Relaxed structures from a DFT study of these cases:
- a top Zr atom (originally bonded to 6 F) carrying 2 hfac (the surface has 2 F fewer) on β-ZrF4(100)
- a top Zr atom (originally bonded to 6 F) carrying 3 hfac (the surface has 3 F fewer) on β-ZrF4(100)
- the reaction Zr(hfac)2* + F* + Hhfac(g) → Zr(hfac)3* + HF(g) at a top Zr atom (originally bonded to 6 F) on β-ZrF4(100)
- the reaction Zr(hfac)3* + F* → Zr vacancy + ZrF(hfac)3(g) at a top Zr atom (originally bonded to 6 F) on β-ZrF4(100)
- the reaction Zr* + 4 F* → Zr vacancy + ZrF4(g) at a top Zr atom (originally bonded to 6 F) on β-ZrF4(100)
- the reaction Zr* + 4 F* + 3 Hhfac(g) → Zr vacancy + ZrF(hfac)3(g) + 3 HF(g) at a top Zr atom (originally bonded to 6 F) on β-ZrF4(100)
- the etch reaction ZrF4(s) + 3 Hhfac(g) → ZrF(hfac)3(g) + 3 HF(g) of bulk ZrF4 (C2/c)

They can include metastable forms and reference structures, such as a clean host or a free molecule. Learned potentials proposed many of the starting structures, and made any amorphous part.

A slab (C15F143H3O6Zr32), relaxed in r2SCAN+rVV10 with the first 54 atoms held:
199
Lattice="12.5928 0 0 3.1541 12.1914 0 0 0 32.5" pbc="T T F"
F 8.293 0.229 6.013
F 3.203 1.425 6
F 3.574 6.325 6.014
F 11.076 7.521 6
F 10.513 4.226 6.604
F 6.764 6.041 6.618
F 5.794 10.322 6.604
F 14.638 12.137 6.617
F 1.495 4.386 6.896
F 9.369 10.482 6.896
F 5.878 0.895 7.079
F 13.751 6.991 7.079
F 4.005 3.724 7.285
F 11.879 9.819 7.285
Zr 4.113 1.719 7.613
Zr 2.83 5.574 7.57
Zr 11.987 7.815 7.613
Zr 10.704 11.67 7.57
F 10.845 2.102 8.087
F 6.126 8.197 8.088
F 8.74 5.354 8.188
F 4.021 11.45 8.188
F 11.486 5.972 8.32
F 6.767 12.068 8.32
F 4.787 5.819 8.4
F 12.66 11.915 8.4
Zr 11.532 0.152 8.48
Zr 10.416 4.125 8.471
Zr 6.812 6.248 8.48
Zr 5.697 10.221 8.471
F 7.436 0.999 9.049
F 2.662 2.151 9
F 2.717 7.094 9.049
F 10.536 8.247 9.001
F 0.376 1.393 9.327
F 5.309 2.244 9.284
F 8.855 3.015 9.265
F 12.305 3.808 9.312
F 6.688 4.335 9.289
F 8.249 7.488 9.327
F 13.182 8.34 9.285
F 4.135 9.111 9.265
F 7.586 9.904 9.312
F 14.561 10.431 9.289
F 2.225 4.56 9.396
F 10.1 10.656 9.396
F 10.72 0.757 10.428
Zr 7.088 2.545 10.386
Zr 1.327 2.974 10.4
F 10.132 5.055 10.414
F 6.001 6.853 10.428
Zr 2.369 8.641 10.386
Zr 9.201 9.069 10.4
F 5.413 11.15 10.414
F 14.09 7.04 11.414
F 3.298 10.167 11.444
F 6.232 0.955 11.467
F 1.823 1.196 11.492
F 8.647 1.641 11.473
F 3.103 3.337 11.477
F 5.625 3.482 11.536
F 8.028 4.052 11.468
F 13.401 4.644 11.525
F 9.709 7.285 11.452
F 3.913 7.746 11.488
F 10.947 9.454 11.506
F 13.477 9.572 11.534
F 8.661 10.757 11.544
F 12.287 2.456 11.585
F 7.58 8.551 11.575
F 5.582 9.583 12.337
Zr 4.651 11.468 12.344
F 12.203 0.099 12.388
Zr 10.594 1.456 12.366
F 10.293 3.475 12.389
Zr 9.382 5.386 12.351
F 7.49 6.19 12.392
Zr 5.878 7.566 12.386
F 5.083 5.678 12.725
F 12.942 11.775 12.733
F 11.392 5.671 12.755
F 6.64 11.782 12.819
F 4.619 1.78 13.14
Zr 4.325 3.818 13.146
F 2.683 5.15 13.137
Zr 13.415 6.02 13.125
F 12.461 7.876 13.088
Zr 12.173 9.906 13.18
F 10.56 11.26 13.183
Zr 8.671 12.067 13.171
F 9.255 1.762 13.949
F 6.851 1.216 14.043
F 2.683 2.796 13.987
F 13.055 4.026 13.973
F 8.646 4.309 14.037
F 9.384 6.736 13.977
F 2.165 7.344 13.978
F 4.591 7.881 13.973
F 14.058 9.735 14.012
F 8.374 10.144 14.044
F 3.928 10.401 13.976
F 1.436 0.617 14.063
F 11.785 1.833 14.135
F 6.244 3.626 14.051
F 7.095 7.982 14.088
F 10.572 8.912 14.078
Zr 1.003 2.375 15.03
F 12.695 6.257 15.04
F 4.743 0.178 15.126
Zr 7.815 2.712 15.146
F 4.168 4.557 15.079
Zr 8.842 8.38 15.154
Zr 3.059 8.882 15.195
F 12.08 10.743 15.194
F 9.682 3.036 16.082
F 1.861 3.965 16.122
F 8.178 0.895 16.202
F 5.997 2.192 16.242
F 10.465 7.515 16.246
F 13.812 8.265 16.174
F 4.899 9.207 16.165
F 9.812 9.978 16.172
F 2.422 1.444 16.283
F 8.044 6.775 16.253
F 3.476 7.057 16.272
F 15.233 10.354 16.322
F 7.468 4.183 16.5
F 7.528 9.194 16.518
F 12.307 2.634 16.571
F 11.476 5.146 16.921
Zr 4.431 1.11 17.022
Zr 3.367 5.134 17.028
Zr 12.334 7.106 17.009
F 5.392 5.489 17.131
Zr 11.227 11.179 17.061
F 3.953 3.123 17.348
F 6.512 11.51 17.252
F 14.039 5.993 17.412
F 9.34 12.048 17.389
F 11.943 9.29 17.452
F 13 11.933 17.721
Zr 10.754 3.39 17.875
Zr 5.985 9.605 17.944
Zr 7.344 5.755 18.017
F 9.231 4.733 18.2
F 6.104 7.59 18.208
F 11.463 1.554 18.61
F 9.204 2.17 18.551
F 4.289 9.996 18.69
F 11.929 6.992 18.834
F 14.584 8.261 18.848
F 9.617 9.32 18.826
F 4.542 1.098 18.899
F 3.433 5.248 18.905
F 8.361 6.946 19.099
O 11.183 11.48 19.24
F 11.811 4.099 19.29
F 6.661 4.601 19.352
F 7.038 10.037 19.465
O 13.652 10.532 19.712
Zr 9.985 0.514 19.801
F 2.143 0.233 19.934
C 9.962 9.652 20.093
C 10.279 11.134 20.134
C 14.589 8.39 20.181
F 11.083 8.977 20.396
O 11.961 0.142 20.605
O 8.054 1.553 20.625
F 3.261 8.306 20.61
C 13.976 9.735 20.616
F 13.911 7.369 20.711
F 9.019 9.28 20.933
O 10.425 2.29 20.962
C 0.251 0.863 21.148
C 7.019 1.121 21.129
C 9.73 11.957 21.055
C 1.63 0.196 21.175
F 5.024 2.396 21.298
C 11.444 2.765 21.527
C 12.683 2.143 21.65
F 10.281 4.833 21.567
F 4.693 11.112 21.553
H 8.943 11.596 21.7
O 12.688 11.983 21.764
C 6.163 2.123 21.936
F 2.486 0.819 21.993
C 13.815 9.916 21.998
H 0.915 2.657 22.118
F 6.821 3.248 22.155
C 11.232 4.142 22.178
F 12.358 4.861 22.186
C 13.136 11.019 22.461
H 14.128 9.141 22.681
F 5.851 1.565 23.123
F 10.857 3.948 23.459
C 12.817 11.17 23.949
F 11.494 11.294 24.123
F 10.25 0.085 24.425
F 13.24 10.129 24.672

A slab (C15F143H3O6Zr32), relaxed in r2SCAN+rVV10 with the first 54 atoms held:
199
Lattice="12.5928 0 0 3.1541 12.1914 0 0 0 32.5" pbc="T T F"
F 8.293 0.229 6.013
F 3.203 1.425 6
F 3.574 6.325 6.014
F 11.076 7.521 6
F 10.513 4.226 6.604
F 6.764 6.041 6.618
F 5.794 10.322 6.604
F 14.638 12.137 6.617
F 1.495 4.386 6.896
F 9.369 10.482 6.896
F 5.878 0.895 7.079
F 13.751 6.991 7.079
F 4.005 3.724 7.285
F 11.879 9.819 7.285
Zr 4.113 1.719 7.613
Zr 2.83 5.574 7.57
Zr 11.987 7.815 7.613
Zr 10.704 11.67 7.57
F 10.845 2.102 8.087
F 6.126 8.197 8.088
F 8.74 5.354 8.188
F 4.021 11.45 8.188
F 11.486 5.972 8.32
F 6.767 12.068 8.32
F 4.787 5.819 8.4
F 12.66 11.915 8.4
Zr 11.532 0.152 8.48
Zr 10.416 4.125 8.471
Zr 6.812 6.248 8.48
Zr 5.697 10.221 8.471
F 7.436 0.999 9.049
F 2.662 2.151 9
F 2.717 7.094 9.049
F 10.536 8.247 9.001
F 0.376 1.393 9.327
F 5.309 2.244 9.284
F 8.855 3.015 9.265
F 12.305 3.808 9.312
F 6.688 4.335 9.289
F 8.249 7.488 9.327
F 13.182 8.34 9.285
F 4.135 9.111 9.265
F 7.586 9.904 9.312
F 14.561 10.431 9.289
F 2.225 4.56 9.396
F 10.1 10.656 9.396
F 10.72 0.757 10.428
Zr 7.088 2.545 10.386
Zr 1.327 2.974 10.4
F 10.132 5.055 10.414
F 6.001 6.853 10.428
Zr 2.369 8.641 10.386
Zr 9.201 9.069 10.4
F 5.413 11.15 10.414
F 6.147 0.943 11.388
F 3.167 3.347 11.378
F 14.103 7.04 11.436
F 9.721 7.279 11.447
F 3.311 10.159 11.447
F 1.827 1.203 11.491
F 8.627 1.631 11.498
F 8.031 4.048 11.48
F 3.922 7.744 11.48
F 10.925 9.475 11.53
F 13.485 9.599 11.522
F 8.646 10.757 11.517
F 12.264 2.454 11.551
F 5.64 3.445 11.571
F 13.41 4.601 11.591
F 7.589 8.539 11.579
Zr 9.388 5.394 12.348
F 5.596 9.577 12.341
Zr 4.655 11.467 12.35
F 12.201 0.091 12.372
Zr 10.603 1.461 12.365
F 10.279 3.479 12.391
F 7.502 6.186 12.39
Zr 5.881 7.557 12.381
F 5.101 5.663 12.722
F 11.392 5.665 12.755
F 12.948 11.795 12.761
F 6.649 11.785 12.852
F 2.723 5.235 13.037
F 12.473 7.888 13.039
Zr 4.257 3.819 13.11
Zr 8.688 12.084 13.114
F 4.554 1.796 13.239
Zr 13.399 6.025 13.166
Zr 12.2 9.915 13.197
F 10.553 11.28 13.216
F 6.923 1.398 13.721
F 2.414 2.899 13.693
F 9.338 1.803 14.032
F 9.401 6.746 13.974
F 4.559 7.845 13.951
F 14.127 9.681 13.993
F 8.367 10.092 13.959
F 3.954 10.377 13.975
F 1.413 0.575 14.064
F 11.857 1.89 14.06
F 6.192 3.744 14.054
F 8.663 4.313 14.087
F 2.123 7.274 14.108
F 7.082 7.954 14.099
F 10.594 8.896 14.082
F 13.099 4.218 14.202
Zr 7.731 2.7 15.045
F 5.146 0.107 15.107
Zr 1.02 2.327 15.075
F 4.02 4.479 15.103
F 12.524 6.454 15.07
Zr 8.872 8.434 15.112
F 12.115 10.625 15.131
Zr 3.105 8.864 15.198
F 3.067 1.625 15.598
F 7.959 0.871 16.059
F 5.922 2.251 16.062
F 4.999 9.147 16.087
F 8.076 6.727 16.186
F 9.762 10.077 16.179
F 12.026 3.109 16.255
F 3.506 6.99 16.269
F 10.399 7.583 16.339
F 13.907 8.316 16.269
F 9.425 2.959 16.358
F 1.893 3.717 16.385
F 2.789 10.331 16.364
F 7.311 4.189 16.492
F 7.547 9.11 16.514
F 0.961 1.156 16.796
F 6.732 11.406 16.824
Zr 4.446 1.076 16.925
Zr 3.311 5.084 17.044
Zr 12.343 7.258 17.013
F 11.413 5.339 17.108
Zr 11.265 11.241 17.116
F 5.354 5.621 17.24
F 14.019 5.958 17.294
F 11.91 9.251 17.429
F 13.042 11.881 17.354
F 4.152 3.161 17.481
F 6.054 0.098 17.618
Zr 10.73 3.527 17.817
Zr 7.288 5.742 17.83
Zr 6.016 9.633 17.863
F 9.187 5.024 18.129
F 11.671 1.724 18.231
F 4.689 11.231 18.208
F 3.051 1.062 18.412
F 6.938 7.644 18.396
F 4.579 8.641 18.665
Zr 0.863 0.871 18.94
F 3.345 5.231 18.935
F 12.245 7.071 18.913
F 14.337 9.061 18.882
F 11.04 11.202 18.999
O 9.469 2.606 19.195
F 6.934 2.195 19.27
O 1.5 2.832 19.444
F 7.001 10.247 19.384
O 11.733 4.242 19.454
F 6.913 5.094 19.563
O 15.285 11.538 19.604
C 14.463 9.417 20.165
C 9.087 2.057 20.272
C 2.95 10.502 20.284
F 4.009 2.779 20.384
C 1.774 3.608 20.404
C 12.257 4.818 20.444
C 7.55 2.009 20.45
O 1.898 0.205 20.645
F 10.255 6.093 20.59
F 13.291 9.893 20.589
O 12.145 1.684 20.717
C 13.548 4.616 20.903
F 2.167 8.325 20.877
F 7.136 0.854 20.963
C 4.058 10.297 21.1
C 3.097 3.35 21.162
C 9.822 1.598 21.349
F 7.167 2.987 21.281
C 11.316 5.697 21.284
C 5.016 11.289 21.257
C 11.218 1.53 21.529
H 4.154 9.37 21.641
F 3.602 4.478 21.664
H 13.904 5.215 21.728
F 11.936 6.757 21.792
F 7.234 11.734 21.952
H 9.231 1.288 22.2
F 2.84 2.522 22.191
F 10.872 4.938 22.312
C 6.116 11.12 22.313
F 6.382 9.83 22.541
C 11.672 1.149 22.961
F 14.878 11.995 23.058
F 12.888 1.627 23.212
F 5.687 11.667 23.466
F 10.839 1.593 23.908

A slab (C15F143H3O6Zr32), relaxed in r2SCAN+rVV10 with the first 54 atoms held:
199
Lattice="12.5928 0 0 3.1541 12.1914 0 0 0 32.5" pbc="T T F"
F 8.293 0.229 6.013
F 3.203 1.425 6
F 3.574 6.325 6.014
F 11.076 7.521 6
F 10.513 4.226 6.604
F 6.764 6.041 6.618
F 5.794 10.322 6.604
F 14.638 12.137 6.618
F 1.495 4.386 6.896
F 9.369 10.482 6.896
F 5.878 0.895 7.079
F 13.751 6.991 7.079
F 4.005 3.724 7.285
F 11.879 9.819 7.285
Zr 4.113 1.719 7.613
Zr 2.83 5.574 7.57
Zr 11.987 7.815 7.613
Zr 10.704 11.67 7.57
F 10.845 2.102 8.087
F 6.126 8.197 8.088
F 8.74 5.354 8.188
F 4.021 11.45 8.188
F 11.486 5.972 8.32
F 6.767 12.068 8.32
F 4.787 5.819 8.4
F 12.66 11.915 8.4
Zr 11.532 0.152 8.48
Zr 10.416 4.125 8.471
Zr 6.812 6.248 8.48
Zr 5.697 10.221 8.471
F 7.436 0.999 9.049
F 2.662 2.151 9
F 2.717 7.094 9.049
F 10.536 8.247 9.001
F 0.376 1.393 9.327
F 5.309 2.244 9.284
F 8.855 3.015 9.265
F 12.305 3.808 9.312
F 6.688 4.335 9.289
F 8.249 7.488 9.327
F 13.182 8.34 9.285
F 4.135 9.111 9.265
F 7.586 9.904 9.312
F 14.561 10.431 9.289
F 2.225 4.56 9.396
F 10.1 10.656 9.396
F 10.72 0.757 10.428
Zr 7.088 2.545 10.386
Zr 1.327 2.974 10.4
F 10.132 5.055 10.414
F 6.001 6.853 10.428
Zr 2.369 8.641 10.386
Zr 9.201 9.069 10.4
F 5.413 11.15 10.414
F 6.221 0.958 11.443
F 9.713 7.29 11.432
F 1.828 1.189 11.459
F 8.646 1.638 11.503
F 3.1 3.321 11.475
F 5.625 3.482 11.547
F 8.031 4.042 11.473
F 13.388 4.648 11.534
F 14.09 7.073 11.479
F 3.919 7.735 11.485
F 7.558 8.561 11.549
F 10.969 9.44 11.499
F 13.485 9.59 11.547
F 3.307 10.143 11.472
F 8.683 10.751 11.53
F 12.284 2.457 11.565
Zr 9.386 5.392 12.334
F 7.5 6.191 12.349
F 12.215 0.091 12.36
Zr 10.614 1.465 12.372
F 10.3 3.487 12.382
Zr 5.877 7.561 12.365
F 5.567 9.585 12.381
Zr 4.666 11.484 12.352
F 5.105 5.686 12.755
F 11.397 5.685 12.756
F 6.673 11.784 12.779
F 12.98 11.788 12.804
F 2.698 5.191 13.048
F 4.614 1.788 13.145
F 10.585 11.285 13.137
Zr 8.695 12.089 13.15
Zr 4.29 3.816 13.152
Zr 13.4 5.975 13.182
F 12.498 7.884 13.18
Zr 12.18 9.909 13.169
F 9.4 6.763 13.917
F 1.493 0.632 13.993
F 6.922 1.263 13.995
F 9.327 1.816 14.011
F 2.659 2.832 14.04
F 13.121 4.057 14.038
F 8.664 4.328 14.044
F 4.542 7.903 13.988
F 7.078 7.987 14.021
F 10.546 8.944 14.031
F 8.379 10.16 13.998
F 3.924 10.424 14.048
F 11.825 1.849 14.082
F 6.207 3.639 14.08
F 2.157 7.282 14.119
F 14.106 9.728 14.051
F 4.107 4.669 15.039
F 4.884 0.211 15.093
Zr 7.836 2.746 15.135
F 12.629 6.267 15.127
Zr 8.843 8.402 15.101
Zr 0.973 2.287 15.174
Zr 3.089 8.855 15.167
F 12.03 10.666 15.159
F 8.039 6.771 16.066
F 8.277 0.867 16.229
F 2.632 1.442 16.206
F 10.469 7.558 16.2
F 13.846 8.385 16.241
F 4.841 9.215 16.225
F 9.735 10.022 16.213
F 6.141 2.209 16.265
F 9.557 3.056 16.307
F 12.139 3.182 16.345
F 1.908 3.848 16.268
F 3.494 7.123 16.324
F 7.414 9.204 16.32
F 0.225 0.695 16.383
F 7.417 4.296 16.409
F 15.244 10.405 16.481
Zr 4.518 1.164 17.006
Zr 3.373 5.145 17.001
Zr 12.35 7.235 17.039
Zr 11.194 11.191 17.05
F 5.376 5.524 17.105
F 6.766 11.512 17.138
F 4.119 3.202 17.267
F 14.062 6.033 17.309
F 11.359 5.434 17.386
F 13.226 11.413 17.379
F 9.351 12.159 17.423
F 11.796 9.259 17.486
F 10.955 1.466 17.801
Zr 7.372 5.854 17.894
Zr 6.102 9.687 17.893
Zr 10.785 3.515 17.97
F 6.208 7.63 17.953
F 4.503 11.064 17.999
Zr 15.151 11.834 18.085
F 9.082 4.63 18.232
F 8.625 7.099 18.638
F 4.271 1.243 18.88
F 3.419 5.196 18.891
F 12.514 7.279 18.921
F 7.666 9.848 18.939
O 12.67 3.642 18.957
O 0.668 0.99 19.107
O 11.193 11.542 19.054
O 14.999 10.016 19.272
F 6.635 5.049 19.448
O 5.01 9.141 19.587
F 10.245 2.988 19.734
O 10.814 0.131 19.913
C 1.467 1.364 20.008
C 13.412 3.676 19.969
F 12.504 9.624 20.173
F 6.024 11.628 20.196
C 14.847 9.257 20.273
C 11.044 11.821 20.288
C 1.704 2.678 20.376
C 4.549 8.487 20.547
F 8.696 11.845 20.478
F 1.554 5.829 20.642
F 9.712 9.933 20.665
C 10.109 0.584 20.832
F 12.019 5.392 20.787
C 2.047 0.237 20.884
C 13.242 4.886 20.913
F 6.729 7.613 20.856
C 3.206 8.456 20.894
C 9.784 11.233 20.94
C 13.485 9.277 20.993
C 8.743 0.356 21.077
H 2.356 2.873 21.212
F 4.181 11.662 21.323
C 5.556 7.76 21.458
F 11.969 1.857 21.635
F 13.176 8.118 21.568
H 2.899 7.849 21.73
F 5.095 6.564 21.829
F 2.711 0.692 21.941
C 10.808 1.316 22.005
F 13.557 10.198 21.982
H 8.384 0.633 22.057
F 13.412 4.52 22.193
F 9.8 11.376 22.274
F 10.04 2.279 22.513
F 5.74 8.5 22.568
F 11.067 0.435 22.986

A molecule (C15F19H3O6Zr), relaxed in r2SCAN+rVV10:
44
C15F19H3O6Zr
Zr -0.505 1.146 0.519
F -1.21 2.753 1.248
O 0.488 0.652 -1.378
C 0.039 0.34 -2.512
C 1.096 -0.28 -3.434
F 1.59 -1.389 -2.869
F 0.604 -0.605 -4.634
F 2.106 0.58 -3.613
C -1.264 0.52 -2.966
C -2.192 1.15 -2.147
C -3.609 1.421 -2.671
F -3.778 0.983 -3.924
F -3.866 2.731 -2.647
F -4.502 0.802 -1.89
O -2.005 1.563 -0.969
H -1.537 0.218 -3.963
O 1.283 2.348 0.486
C 2.509 2.07 0.388
C 3.381 3.276 0.009
F 4.679 2.959 -0.064
F 3 3.745 -1.185
F 3.237 4.25 0.91
C 3.101 0.83 0.597
C 2.317 -0.243 1.004
C 2.967 -1.596 1.317
F 2.443 -2.54 0.526
F 2.723 -1.937 2.589
F 4.291 -1.584 1.134
O 1.069 -0.24 1.171
H 4.167 0.715 0.493
O -1.391 -0.804 0.034
C -1.596 -1.836 0.725
C -1.897 -3.082 -0.119
F -0.876 -3.32 -0.95
F -2.995 -2.876 -0.857
F -2.093 -4.172 0.629
C -1.587 -1.919 2.113
C -1.391 -0.768 2.866
C -1.453 -0.84 4.397
F -2.4 -0.02 4.86
F -1.718 -2.076 4.836
F -0.278 -0.459 4.911
O -1.167 0.393 2.426
H -1.782 -2.859 2.602

A molecule (C15F19H3O6Zr), relaxed in r2SCAN+rVV10:
44
C15F19H3O6Zr
Zr 0.057 0.698 -0.581
F -0.398 1.704 -2.133
O 0.08 -1.007 0.846
C -0.723 -1.322 1.759
C -0.597 -2.782 2.22
F -0.937 -3.59 1.203
F -1.393 -3.064 3.257
F 0.661 -3.056 2.569
C -1.677 -0.495 2.351
C -1.77 0.836 1.971
C -2.755 1.769 2.687
F -3.447 1.137 3.642
F -3.623 2.272 1.805
F -2.093 2.783 3.253
O -1.094 1.415 1.073
H -2.308 -0.874 3.138
O 0.966 2.599 0.012
C 2.131 3.026 0.201
C 2.196 4.517 0.565
F 1.515 4.735 1.696
F 1.647 5.25 -0.406
F 3.454 4.936 0.748
C 3.306 2.279 0.12
C 3.218 0.931 -0.189
C 4.487 0.072 -0.257
F 4.415 -0.916 0.641
F 5.592 0.785 -0.007
F 4.606 -0.471 -1.472
O 2.16 0.282 -0.43
H 4.262 2.738 0.304
O -1.937 -0.182 -0.843
C -2.366 -1.201 -1.443
C -3.862 -1.456 -1.214
F -4.071 -1.703 0.091
F -4.319 -2.502 -1.909
F -4.577 -0.381 -1.551
C -1.634 -2.079 -2.236
C -0.278 -1.851 -2.45
C 0.51 -2.785 -3.379
F -0.251 -3.769 -3.875
F 1.527 -3.34 -2.713
F 1.011 -2.089 -4.406
O 0.422 -0.93 -1.957
H -2.12 -2.918 -2.704
